Relaxed structures from a DFT study of Sn in place of Nb at the 180° domain wall on (11-20) in R3c LiNbO3

They can include metastable forms and reference structures, such as a clean host or a free molecule. Learned potentials proposed many of the starting structures, and made any amorphous part.

The defect with the wall at one place (Li44Nb43O132Sn, charge -1), relaxed in r2SCAN+rVV10:
220
Lattice="9.2254 2.9541 0 -9.2254 5.9081 0 4.6119 1.4767 28.1051" pbc="T T T"
O -1.574 2.26 0.291
O 3.051 4.894 0.334
O -6.187 5.213 0.29
O -1.563 7.85 0.334
O 3.153 2.046 0.62
O -1.461 5.002 0.619
Nb 4.097 3.543 1.241
Nb -0.517 6.499 1.24
Nb -2.807 3.517 1.302
Li 0.189 3.574 1.33
Li 7.053 3.576 1.293
Nb -7.42 6.47 1.304
Li -4.421 6.529 1.331
Li 2.441 6.53 1.29
O 5.471 4.987 1.958
O 0.858 7.941 1.959
O 5.46 2.274 2.209
O 0.846 5.227 2.206
O 0.886 1.937 2.256
O -3.728 4.89 2.256
O -1.416 3.394 2.818
O -6.029 6.348 2.818
O 3.192 3.75 2.923
O -1.421 6.703 2.922
O 7.795 3.504 3.155
O 3.181 6.458 3.153
Nb -0.519 2.036 3.828
Li 2.5 2.075 3.816
Nb -5.132 4.988 3.828
Li -2.111 5.029 3.819
Nb 1.781 4.995 3.831
Li 4.771 4.979 3.841
Nb -2.828 7.947 3.836
Li 0.155 7.932 3.846
O 0.888 3.487 4.499
O -3.724 6.439 4.498
O 0.886 0.769 4.723
O -3.726 3.723 4.724
O 5.53 3.392 4.827
O 0.916 6.345 4.829
O 3.217 4.872 5.388
O -1.393 7.818 5.391
O -1.416 2.248 5.465
O -6.027 5.203 5.465
O 3.202 2.009 5.705
O -1.407 4.958 5.713
Nb 1.775 0.583 6.386
Nb -2.838 3.532 6.388
Li 0.185 3.547 6.4
Nb 4.088 3.524 6.382
Li 7.092 3.519 6.373
Li -4.438 6.492 6.387
Nb -0.516 6.469 6.393
Li 2.471 6.472 6.385
O 5.505 4.972 7.048
O 0.895 7.931 7.048
O 5.515 2.246 7.277
O 0.911 5.213 7.297
O 0.896 1.92 7.365
O -3.716 4.875 7.362
O -1.412 3.393 7.941
O -6.022 6.351 7.939
O 3.194 3.711 8.015
O -1.411 6.672 8.026
O 7.818 3.491 8.262
O 3.21 6.45 8.262
Nb -0.538 2.054 8.946
Li 2.47 2.056 8.932
Nb 6.389 2.065 8.944
Nb -5.147 5.01 8.941
Li -2.137 5.012 8.939
Li 0.16 7.966 8.947
Nb 1.797 5.009 8.978
Li 4.768 5.018 8.965
O 0.881 3.489 9.6
O -3.726 6.448 9.593
O 10.107 3.73 9.838
O 5.508 6.7 9.841
O 5.509 3.413 9.891
O 0.9 6.361 9.918
O 3.219 4.861 10.468
O -1.402 7.821 10.482
O 7.794 5.2 10.586
O 3.187 8.155 10.587
O 3.169 2.005 10.804
O -1.415 4.962 10.816
Nb 4.101 3.474 11.52
Li 7.076 3.518 11.479
Nb 10.998 3.528 11.493
Li 0.191 3.568 11.511
Li -4.419 6.514 11.493
Nb -0.525 6.47 11.493
Li 2.513 6.459 11.521
Nb 6.383 6.488 11.504
O 5.475 4.996 12.149
O 0.872 7.939 12.152
O 5.469 2.28 12.309
O 0.89 5.243 12.393
O 0.875 1.92 12.488
O -3.749 4.871 12.493
O -1.436 3.42 13.066
O 3.145 3.75 13.111
O -6.068 6.356 13.068
O -1.44 6.664 13.121
O 7.814 3.534 13.355
O 3.179 6.455 13.424
Li 2.465 2.125 14.026
Sn 6.484 2.1 14.041
Nb 8.74 5.045 14.048
Li -2.124 5.053 14.03
Li 4.761 5.098 14.009
Li 0.199 8.037 14.024
Nb 1.835 5.085 14.072
Nb 4.153 8.052 14.087
O 0.863 3.524 14.668
O -3.803 6.422 14.734
O 5.328 3.468 14.993
O 9.982 3.745 15.043
O 0.742 6.378 15.003
O 5.36 6.672 15.054
O 3.035 4.838 15.665
O 7.691 5.169 15.676
O -1.538 7.808 15.691
O 3.053 8.116 15.696
O 2.972 2.111 15.977
O -1.632 5.053 15.976
Li 8.276 3.533 16.636
Li 1.356 3.578 16.623
Nb 4.351 3.59 16.584
Li -3.291 6.519 16.635
Li 3.655 6.467 16.635
Nb 6.616 6.519 16.575
Nb -0.316 6.572 16.63
Nb 2.011 9.482 16.585
O 5.255 5.093 17.306
O 0.649 8.046 17.307
O 9.893 4.856 17.55
O 5.242 2.23 17.607
O 0.626 5.193 17.612
O 5.289 7.809 17.553
O 2.927 3.717 18.175
O -1.684 6.663 18.184
O 7.54 6.3 18.276
O 2.934 9.269 18.277
O 7.565 3.604 18.509
O 2.952 6.569 18.509
Li 3.631 2.092 19.136
Li -0.976 5.034 19.143
Nb 2.036 5.059 19.134
Li 5.95 5.09 19.166
Nb 8.951 5.089 19.161
Nb -2.586 8.025 19.158
Li 1.35 8.037 19.176
Nb 4.341 8.038 19.161
O 0.614 3.633 19.848
O -3.996 6.585 19.85
O 5.24 3.401 20.072
O 0.626 6.36 20.078
O 9.828 3.733 20.185
O 5.216 6.686 20.185
O 2.916 4.857 20.81
O 7.527 5.192 20.753
O -1.697 7.816 20.815
O 2.915 8.147 20.751
O 2.926 2.143 21.053
O -1.687 5.098 21.056
Li 1.347 3.6 21.724
Nb 4.335 3.599 21.713
Li 8.262 3.577 21.707
Li -3.268 6.55 21.73
Nb -0.268 6.548 21.712
Li 3.64 6.528 21.702
Nb 6.645 6.54 21.71
Nb 2.031 9.495 21.707
O 5.221 5.107 22.397
O 0.609 8.061 22.399
O 9.846 4.877 22.646
O 5.233 7.829 22.647
O 5.212 2.251 22.71
O 0.601 5.2 22.712
O 2.903 3.729 23.273
O -1.712 6.683 23.274
O 7.533 6.349 23.384
O 2.92 9.303 23.382
O 7.54 3.632 23.605
O 2.927 6.584 23.605
Li 3.653 2.139 24.258
Li -0.961 5.094 24.259
Nb 2.032 5.08 24.268
Li 5.923 5.051 24.286
Nb 8.939 5.094 24.273
Nb -2.581 8.034 24.265
Li 1.31 8.006 24.284
Nb 4.326 8.048 24.272
O -3.983 6.575 24.95
O 0.631 3.62 24.951
O 5.235 3.373 25.181
O 0.623 6.326 25.181
O 9.836 3.731 25.29
O 5.223 6.686 25.29
O 7.536 5.185 25.85
O 2.923 8.139 25.85
O 2.965 4.847 25.898
O -1.648 7.801 25.896
O 12.179 5.09 26.145
O 7.566 8.044 26.145
Li 1.37 3.546 26.811
Li 8.231 3.548 26.771
Nb 11.227 3.606 26.794
Li -3.243 6.5 26.809
Li 3.62 6.503 26.771
Nb 6.615 6.56 26.795
Nb 4.328 3.58 26.859
Nb -0.286 6.536 26.859
O 5.271 5.075 27.485
O 0.658 8.029 27.485
O 5.372 2.226 27.769
O 9.999 4.864 27.816
O 0.758 5.181 27.769
O 5.387 7.819 27.816

The defect with the wall at one place (Li44Nb43O132Sn, charge -1), relaxed in r2SCAN+rVV10:
220
Lattice="9.2254 2.9541 0 -9.2254 5.9081 0 4.6119 1.4767 28.1051" pbc="T T T"
O -1.572 2.261 0.294
O 3.056 4.893 0.334
O -6.186 5.213 0.293
O -1.557 7.849 0.334
O 3.154 2.046 0.62
O -1.46 5.002 0.618
Nb 4.101 3.539 1.246
Nb -0.514 6.495 1.244
Nb -2.808 3.515 1.299
Li 0.189 3.57 1.329
Li 7.06 3.577 1.294
Nb -7.423 6.47 1.299
Li -4.422 6.525 1.333
Li 2.446 6.531 1.291
O 5.472 4.985 1.959
O 0.859 7.94 1.96
O 5.462 2.272 2.208
O 0.847 5.225 2.205
O 0.887 1.936 2.259
O -3.726 4.889 2.259
O -1.414 3.394 2.819
O -6.027 6.347 2.818
O 3.192 3.75 2.924
O -1.42 6.702 2.923
O 7.795 3.502 3.157
O 3.18 6.457 3.154
Nb -0.519 2.036 3.828
Li 2.496 2.072 3.813
Nb -5.132 4.989 3.826
Li -2.114 5.026 3.819
Nb 1.78 4.995 3.834
Li 4.772 4.981 3.84
Nb -2.828 7.947 3.839
Li 0.156 7.934 3.847
O 0.889 3.488 4.5
O -3.724 6.439 4.498
O 0.887 0.768 4.723
O -3.725 3.721 4.723
O 5.526 3.391 4.829
O 0.912 6.343 4.831
O 3.212 4.875 5.391
O -1.396 7.818 5.395
O -1.416 2.247 5.465
O -6.026 5.204 5.464
O 3.199 2.012 5.705
O -1.408 4.96 5.716
Nb 1.775 0.582 6.386
Nb -2.84 3.532 6.388
Li 0.181 3.546 6.402
Nb 4.082 3.528 6.383
Li 7.093 3.523 6.372
Li -4.446 6.487 6.385
Nb -0.519 6.47 6.397
Li 2.469 6.475 6.39
O 5.504 4.969 7.048
O 0.896 7.928 7.047
O 5.507 2.242 7.276
O 0.906 5.213 7.306
O 0.895 1.919 7.363
O -3.717 4.874 7.358
O -1.412 3.392 7.938
O -6.021 6.35 7.936
O 3.193 3.711 8.02
O -1.409 6.676 8.035
O 7.812 3.484 8.264
O 3.206 6.444 8.269
Nb -0.542 2.051 8.945
Li 2.473 2.054 8.934
Nb 6.378 2.067 8.938
Nb -5.148 5.009 8.943
Li -2.135 5.011 8.94
Li 0.166 7.963 8.938
Nb 1.794 5.007 8.984
Li 4.768 5.016 8.968
O 0.88 3.485 9.6
O -3.725 6.447 9.592
O 10.106 3.721 9.831
O 5.511 6.694 9.831
O 5.5 3.406 9.899
O 0.895 6.354 9.933
O 3.212 4.856 10.488
O -1.415 7.829 10.502
O 7.795 5.197 10.579
O 3.186 8.155 10.58
O 3.169 2.008 10.813
O -1.406 4.967 10.822
Nb 4.099 3.476 11.538
Li 7.056 3.532 11.49
Nb 10.984 3.542 11.494
Li 0.161 3.552 11.505
Li -4.435 6.512 11.495
Nb -0.538 6.491 11.492
Li 2.525 6.475 11.522
Nb 6.373 6.501 11.503
O 5.482 4.992 12.153
O 0.878 7.93 12.159
O 5.472 2.276 12.319
O 0.897 5.228 12.406
O 0.877 1.928 12.473
O -3.743 4.882 12.466
O -1.421 3.407 13.049
O -6.058 6.348 13.052
O -1.417 6.642 13.149
O 3.17 3.727 13.155
O 7.812 3.514 13.372
O 3.206 6.441 13.43
Nb 1.8 5.047 14.05
Li 4.79 5.074 14.047
Sn -2.753 7.963 14.047
Li 2.43 2.059 14.062
Li -2.178 4.997 14.072
Nb 8.694 5.031 14.059
Li 0.227 8.009 14.064
Nb 4.106 8.036 14.088
O 0.871 3.522 14.697
O -3.783 6.389 14.745
O 10.103 3.771 14.97
O 5.493 6.686 14.978
O 5.461 3.47 15.091
O 0.863 6.368 15.069
O 3.138 4.895 15.667
O 7.77 5.236 15.69
O -1.443 7.859 15.669
O 3.117 8.172 15.7
O 3.153 2.028 15.947
O -1.446 4.985 15.947
Nb 4.151 3.521 16.506
Nb 11.018 3.536 16.644
Li 0.165 3.592 16.579
Li 7.111 3.589 16.579
Li -4.441 6.538 16.587
Nb -0.511 6.476 16.592
Li 2.473 6.526 16.581
Nb 6.389 6.492 16.642
O 5.456 5.011 17.3
O 0.83 7.961 17.28
O 5.346 2.257 17.617
O 9.975 4.901 17.561
O 0.739 5.224 17.607
O 5.362 7.855 17.563
O 3.085 3.704 18.236
O 7.696 6.33 18.201
O -1.548 6.645 18.242
O 3.072 9.285 18.201
O 7.59 3.59 18.527
O 2.973 6.553 18.527
Nb 2.056 5.013 19.109
Nb -2.598 8.002 19.128
Li 3.687 2.072 19.16
Li -0.908 5.018 19.19
Li 5.929 5.025 19.226
Nb 8.928 5.089 19.182
Li 1.321 7.965 19.218
Nb 4.311 8.035 19.191
O 0.658 3.612 19.855
O -3.965 6.561 19.861
O 5.287 3.372 20.113
O 0.667 6.325 20.11
O 9.855 3.712 20.168
O 5.242 6.665 20.169
O 7.545 5.198 20.727
O 2.932 8.151 20.729
O 2.94 4.841 20.826
O -1.678 7.788 20.824
O 2.951 2.13 21.052
O -1.662 5.081 21.058
Li 1.357 3.626 21.731
Nb 4.34 3.609 21.725
Li 8.243 3.559 21.699
Nb 11.252 3.604 21.708
Li 3.626 6.515 21.701
Li -3.251 6.572 21.733
Nb -0.264 6.564 21.709
Nb 6.643 6.555 21.713
O 5.241 5.104 22.406
O 0.628 8.062 22.405
O 9.86 4.874 22.637
O 5.246 7.824 22.637
O 5.213 2.247 22.731
O 0.6 5.201 22.733
O 2.907 3.718 23.283
O -1.708 6.672 23.286
O 7.545 6.339 23.374
O 2.932 9.293 23.37
O 7.552 3.624 23.601
O 2.939 6.578 23.602
Li 3.665 2.132 24.258
Li 5.938 5.049 24.292
Li -0.947 5.089 24.254
Nb 2.03 5.08 24.26
Nb 8.946 5.087 24.275
Nb -2.576 8.029 24.26
Li 1.323 8.004 24.287
Nb 4.332 8.043 24.274
O 0.634 3.611 24.954
O -3.98 6.568 24.953
O 5.245 3.373 25.187
O 0.634 6.327 25.188
O 9.844 3.727 25.285
O 5.231 6.683 25.285
O 7.542 5.185 25.842
O 2.93 8.14 25.842
O 2.964 4.844 25.899
O -1.647 7.799 25.901
O 12.184 5.086 26.145
O 7.572 8.04 26.144
Li 1.371 3.548 26.81
Li 8.229 3.548 26.772
Nb 11.232 3.606 26.8
Li -3.242 6.503 26.81
Li 3.617 6.502 26.769
Nb 6.621 6.56 26.8
Nb 4.326 3.587 26.853
Nb -0.287 6.54 26.857
O 5.275 5.076 27.485
O 0.663 8.029 27.486
O 5.37 2.227 27.771
O 10.002 4.861 27.813
O 0.757 5.18 27.771
O 5.391 7.816 27.813
